Relaxed structures from a DFT study of the reaction Si-H* + SiH2(NEt2)2 → Si-SiH2(NEt2)* + HNEt2 (ligand exchange on a hydrogen-ended surface) on Si(100)-(2×1), with one H on each dimer atom

They can include metastable forms and reference structures, such as a clean host or a free molecule. Learned potentials proposed many of the starting structures, and made any amorphous part.

A slab (C8H46N2Si57), relaxed in r2SCAN+rVV10 with the first 32 atoms held:
113
Lattice="10.8715 0 0 0 10.8715 0 0 0 30" pbc="T T F"
H 0.806 0.806 6.005
H 6.239 0.804 6
H 1.912 1.912 6.005
H 7.35 1.914 6
H 3.524 3.524 6.005
H 8.957 3.522 6
H 4.63 4.63 6.005
H 10.068 4.632 6
H 0.804 6.239 6
H 6.242 6.242 6.005
H 7.348 7.348 6.005
H 1.914 7.35 6
H 3.522 8.957 6
H 8.959 8.959 6.005
H 4.632 10.068 6
H 10.066 10.066 6.005
Si 0 0 6.928
Si 5.436 0 6.928
Si 2.718 2.718 6.928
Si 8.154 2.718 6.928
Si 0 5.436 6.928
Si 5.436 5.436 6.928
Si 2.718 8.154 6.928
Si 8.154 8.154 6.928
Si 4.077 1.359 8.287
Si 9.513 1.359 8.287
Si 1.359 4.077 8.287
Si 6.795 4.077 8.287
Si 4.077 6.795 8.287
Si 9.513 6.795 8.287
Si 1.359 9.513 8.287
Si 6.795 9.513 8.287
Si 8.13 0.023 9.644
Si 5.46 2.691 9.643
Si 10.848 2.74 9.643
Si 8.176 5.414 9.644
Si 2.695 5.459 9.642
Si 0.02 8.132 9.643
Si 5.414 8.177 9.644
Si 2.743 10.849 9.643
Si 1.36 1.359 10.916
Si 4.076 4.072 10.912
Si 6.796 6.798 10.921
Si 9.51 9.513 10.921
Si 6.795 1.356 11.088
Si 9.508 4.073 11.083
Si 1.357 6.795 11.079
Si 4.084 9.519 11.084
Si 2.717 2.718 12.232
Si 5.438 5.427 12.225
Si 8.147 8.163 12.243
Si 0.003 10.87 12.232
Si 5.441 0.001 12.499
Si 8.153 2.713 12.49
Si 10.868 5.434 12.477
Si 2.72 8.158 12.471
Si 9.593 1.277 13.728
Si 4 1.441 13.729
Si 1.427 4 13.719
Si 6.716 4.15 13.73
Si 4.15 6.718 13.698
Si 9.439 6.87 13.717
Si 1.292 9.588 13.72
Si 6.873 9.441 13.757
Si 2.215 0.507 14.942
Si 0.509 2.209 14.944
Si 4.904 3.247 14.938
Si 3.209 4.948 14.927
Si 7.649 5.944 14.934
Si 5.93 7.629 14.932
Si 10.384 8.647 14.937
Si 8.69 10.352 14.956
H 2.601 0.125 16.329
H 0.132 2.588 16.34
H 5.239 2.903 16.348
H 2.838 5.332 16.323
H 8.037 5.579 16.329
H 5.512 7.948 16.325
H 10.764 8.263 16.331
H 8.384 10.73 16.366
H 5.848 0.411 16.523
H 7.273 2.107 16.98
H 3.236 8.453 17.154
H 6.572 9.31 17.781
Si 6.006 10.68 17.878
C 7.567 2.118 18.033
H 8.668 2.101 18.043
H 2.005 9.245 18.14
H 3.886 1.528 18.201
H 7.488 4.276 18.173
C 2.874 8.585 18.177
H 5.978 3.467 18.616
H 2.54 7.615 18.552
N 4.481 10.447 18.622
H 2.588 0.476 18.712
N 7.062 0.91 18.674
C 7.067 3.405 18.679
C 3.637 0.728 18.909
H 4.818 8.453 19.082
C 3.98 9.155 19.062
H 8.817 0.442 19.72
H 7.349 3.465 19.732
C 7.748 0.611 19.927
H 3.617 9.227 20.097
H 7.254 9.37 20.088
C 3.783 1.259 20.332
H 4.803 1.608 20.502
H 3.099 2.093 20.506
H 7.702 1.488 20.585
C 7.191 10.285 20.68
H 6.149 10.438 20.959
H 3.559 0.484 21.068
H 7.772 10.128 21.59

A slab (C8H46N2Si57), relaxed in r2SCAN+rVV10 with the first 32 atoms held:
113
Lattice="10.8715 0 0 0 10.8715 0 0 0 30" pbc="T T F"
H 0.806 0.806 6.005
H 6.239 0.804 6
H 1.912 1.912 6.005
H 7.35 1.914 6
H 3.524 3.524 6.005
H 8.957 3.522 6
H 4.63 4.63 6.005
H 10.068 4.632 6
H 0.804 6.239 6
H 6.242 6.242 6.005
H 7.348 7.348 6.005
H 1.914 7.35 6
H 3.522 8.957 6
H 8.959 8.959 6.005
H 4.632 10.068 6
H 10.066 10.066 6.005
Si 0 0 6.928
Si 5.436 0 6.928
Si 2.718 2.718 6.928
Si 8.154 2.718 6.928
Si 0 5.436 6.928
Si 5.436 5.436 6.928
Si 2.718 8.154 6.928
Si 8.154 8.154 6.928
Si 4.077 1.359 8.287
Si 9.513 1.359 8.287
Si 1.359 4.077 8.287
Si 6.795 4.077 8.287
Si 4.077 6.795 8.287
Si 9.513 6.795 8.287
Si 1.359 9.513 8.287
Si 6.795 9.513 8.287
Si 8.129 0.023 9.643
Si 5.459 2.694 9.644
Si 10.848 2.742 9.644
Si 8.176 5.414 9.643
Si 2.695 5.458 9.643
Si 0.023 8.13 9.643
Si 5.413 8.177 9.644
Si 2.743 10.848 9.642
Si 1.362 1.359 10.915
Si 4.076 4.075 10.918
Si 6.795 6.795 10.919
Si 9.51 9.512 10.916
Si 6.794 1.358 11.086
Si 9.511 4.078 11.083
Si 1.359 6.794 11.083
Si 4.078 9.515 11.085
Si 0 0.001 12.225
Si 2.72 2.714 12.236
Si 5.434 5.435 12.232
Si 8.153 8.154 12.236
Si 5.437 -0.001 12.492
Si 8.152 2.718 12.483
Si 10.869 5.436 12.484
Si 2.719 8.154 12.482
Si 9.59 1.282 13.717
Si 4.002 1.434 13.736
Si 1.433 3.999 13.721
Si 6.716 4.154 13.724
Si 4.154 6.721 13.724
Si 9.437 6.873 13.728
Si 6.874 9.435 13.733
Si 1.277 9.586 13.715
Si 2.203 0.5 14.936
Si 0.505 2.209 14.941
Si 4.92 3.238 14.945
Si 3.215 4.936 14.94
Si 7.649 5.938 14.944
Si 5.944 7.643 14.949
Si 10.366 8.663 14.947
Si 8.668 10.368 14.94
H 2.565 0.099 16.328
H 0.132 2.587 16.337
H 5.29 2.884 16.348
H 2.826 5.307 16.333
H 8.042 5.534 16.327
H 5.55 8.021 16.336
H 10.757 8.29 16.339
H 8.304 10.77 16.327
H 6.017 0.709 17.005
H 7.978 8.533 17.511
H 8.71 1.747 17.634
H 5.363 10.05 17.564
H 7.151 2.549 17.842
C 5.757 0.139 17.91
H 3.783 0.998 18.039
H 6.937 6.6 18.026
H 4.409 6.75 18.015
H 5.029 5.109 18.259
C 8.003 2.124 18.376
C 4.664 0.878 18.671
C 4.962 6.107 18.702
N 6.951 10.74 18.704
Si 7.567 9.145 18.812
H 8.484 2.936 18.926
H 4.985 1.876 18.977
C 6.36 6.656 18.952
C 7.578 1.021 19.34
N 6.378 8.047 19.388
H 4.372 0.324 19.566
H 4.382 6.017 19.623
H 6.878 6.003 19.671
H 8.782 9.299 19.667
H 8.453 0.66 19.884
H 6.902 1.449 20.094
H 4.575 8.158 20.464
C 5.646 8.346 20.614
H 5.741 9.421 20.797
H 5.974 6.503 21.729
C 6.132 7.577 21.838
H 7.199 7.746 22.002
H 5.592 7.9 22.73

A slab (C8H46N2Si57), relaxed in r2SCAN+rVV10 with the first 32 atoms held:
113
Lattice="10.8715 0 0 0 10.8715 0 0 0 30" pbc="T T F"
H 0.806 0.806 6.006
H 6.239 0.804 6
H 1.912 1.912 6.006
H 7.35 1.914 6
H 3.524 3.524 6.006
H 8.957 3.522 6
H 4.63 4.63 6.006
H 10.068 4.632 6
H 0.804 6.239 6
H 6.242 6.242 6.006
H 7.348 7.348 6.006
H 1.914 7.35 6
H 3.522 8.957 6
H 8.959 8.959 6.006
H 4.632 10.068 6
H 10.066 10.066 6.006
Si 0 0 6.928
Si 5.436 0 6.928
Si 2.718 2.718 6.928
Si 8.154 2.718 6.928
Si 0 5.436 6.928
Si 5.436 5.436 6.928
Si 2.718 8.154 6.928
Si 8.154 8.154 6.928
Si 4.077 1.359 8.287
Si 9.513 1.359 8.287
Si 1.359 4.077 8.287
Si 6.795 4.077 8.287
Si 4.077 6.795 8.287
Si 9.513 6.795 8.287
Si 1.359 9.513 8.287
Si 6.795 9.513 8.287
Si 8.13 0.023 9.644
Si 5.458 2.693 9.643
Si 10.848 2.741 9.642
Si 8.176 5.416 9.643
Si 2.695 5.461 9.643
Si 0.022 8.132 9.644
Si 5.412 8.177 9.645
Si 2.745 10.847 9.643
Si 1.363 1.36 10.913
Si 4.077 4.076 10.914
Si 6.794 6.797 10.921
Si 9.511 9.511 10.921
Si 6.789 1.352 11.084
Si 9.512 4.079 11.08
Si 1.362 6.8 11.083
Si 4.079 9.513 11.088
Si 2.717 2.72 12.23
Si 5.437 5.431 12.232
Si 8.144 8.161 12.242
Si 0.009 10.869 12.226
Si 8.148 2.716 12.472
Si 0.001 5.441 12.476
Si 2.723 8.156 12.491
Si 5.434 10.867 12.499
Si 9.589 1.286 13.697
Si 3.994 1.438 13.726
Si 1.434 4.01 13.717
Si 6.718 4.142 13.723
Si 4.159 6.714 13.725
Si 9.436 6.87 13.716
Si 1.287 9.592 13.734
Si 6.866 9.435 13.755
Si 2.189 0.537 14.937
Si 0.486 2.229 14.925
Si 4.924 3.222 14.943
Si 3.225 4.929 14.942
Si 7.659 5.924 14.937
Si 10.361 8.659 14.935
Si 8.677 10.378 14.932
Si 5.954 7.617 14.952
H 2.54 0.213 16.348
H 0.103 2.6 16.321
H 5.295 2.835 16.334
H 2.847 5.307 16.339
H 8.042 5.546 16.332
H 10.724 8.269 16.329
H 8.357 10.799 16.324
H 5.573 7.919 16.362
H 5.109 10.483 16.422
H 3.272 9.03 16.889
H 7.798 2.223 17.126
H 6.997 9.677 17.783
Si 5.638 10.282 17.805
H 3.27 7.637 17.946
C 3.28 8.736 17.943
C 7.679 2.555 18.161
H 6.996 3.406 18.162
H 1.126 8.852 18.154
H 3.891 1.452 18.281
H 8.648 2.908 18.522
N 4.506 9.23 18.548
N 5.868 0.89 18.635
C 2.022 9.26 18.627
H 1.978 10.349 18.565
H 4.937 2.77 18.755
H 7.885 0.591 19.009
C 7.165 1.414 19.036
C 4.712 1.716 18.96
H 6.378 7.249 19.016
H 4.773 6.528 19.16
C 5.482 7.207 19.638
H 1.996 8.982 19.682
C 4.888 8.603 19.808
H 7.121 1.75 20.08
H 5.62 9.252 20.304
C 4.241 1.553 20.401
H 4.024 8.562 20.482
H 3.926 0.524 20.58
H 3.399 2.216 20.613
H 5.752 6.779 20.606
H 5.04 1.792 21.106

A slab (C4H35NSi57), relaxed in r2SCAN+rVV10 with the first 32 atoms held:
97
Lattice="10.8715 0 0 0 10.8715 0 0 0 30" pbc="T T F"
H 0.806 0.806 6.006
H 6.239 0.804 6
H 1.912 1.912 6.006
H 7.35 1.914 6
H 3.524 3.524 6.006
H 8.957 3.522 6
H 4.63 4.63 6.006
H 10.068 4.632 6
H 0.804 6.239 6
H 6.242 6.242 6.006
H 7.348 7.348 6.006
H 1.914 7.35 6
H 3.522 8.957 6
H 8.959 8.959 6.006
H 4.632 10.068 6
H 10.066 10.066 6.006
Si 0 0 6.928
Si 5.436 0 6.928
Si 2.718 2.718 6.928
Si 8.154 2.718 6.928
Si 0 5.436 6.928
Si 5.436 5.436 6.928
Si 2.718 8.154 6.928
Si 8.154 8.154 6.928
Si 4.077 1.359 8.287
Si 9.513 1.359 8.287
Si 1.359 4.077 8.287
Si 6.795 4.077 8.287
Si 4.077 6.795 8.287
Si 9.513 6.795 8.287
Si 1.359 9.513 8.287
Si 6.795 9.513 8.287
Si 8.13 0.025 9.645
Si 5.461 2.694 9.642
Si 10.849 2.74 9.645
Si 8.178 5.409 9.641
Si 2.695 5.46 9.644
Si 0.022 8.134 9.643
Si 5.412 8.177 9.644
Si 2.741 10.849 9.644
Si 1.358 1.357 10.921
Si 4.079 4.076 10.915
Si 6.794 6.789 10.911
Si 9.513 9.515 10.92
Si 6.795 1.361 11.087
Si 9.512 4.074 11.085
Si 1.357 6.799 11.083
Si 4.078 9.515 11.085
Si 10.866 0.006 12.242
Si 2.723 2.716 12.23
Si 5.436 5.434 12.232
Si 8.152 8.146 12.223
Si 5.438 0.001 12.488
Si 8.152 2.72 12.492
Si 10.87 5.437 12.48
Si 2.714 8.159 12.485
Si 9.582 1.285 13.739
Si 4.003 1.438 13.732
Si 1.439 4.004 13.712
Si 6.717 4.158 13.732
Si 4.152 6.722 13.717
Si 9.433 6.87 13.72
Si 6.881 9.433 13.712
Si 1.28 9.595 13.731
Si 2.208 0.517 14.948
Si 0.508 2.226 14.937
Si 4.924 3.233 14.949
Si 3.221 4.935 14.937
Si 7.641 5.954 14.945
Si 5.936 7.654 14.937
Si 10.354 8.663 14.936
Si 8.652 10.366 14.961
H 2.58 0.144 16.347
H 0.149 2.637 16.325
H 5.294 2.868 16.349
H 2.838 5.313 16.331
H 8.021 5.589 16.341
H 5.538 8.025 16.327
H 10.727 8.279 16.332
H 6.553 0.573 17.091
Si 7.858 10.731 17.137
H 10.68 0.065 17.271
H 8.123 3.342 17.447
H 7.591 9.352 17.661
N 8.912 0.794 18.11
C 10.325 0.461 18.231
H 9.713 3.432 18.206
H 0.025 1.38 18.402
C 8.654 3.247 18.396
C 8.43 1.86 18.983
H 8.291 4.024 19.073
H 10.11 9.376 19.132
H 7.362 1.714 19.168
C 10.622 10.319 19.331
H 0.823 10.12 19.394
H 8.921 1.776 19.96
H 10.287 10.687 20.303
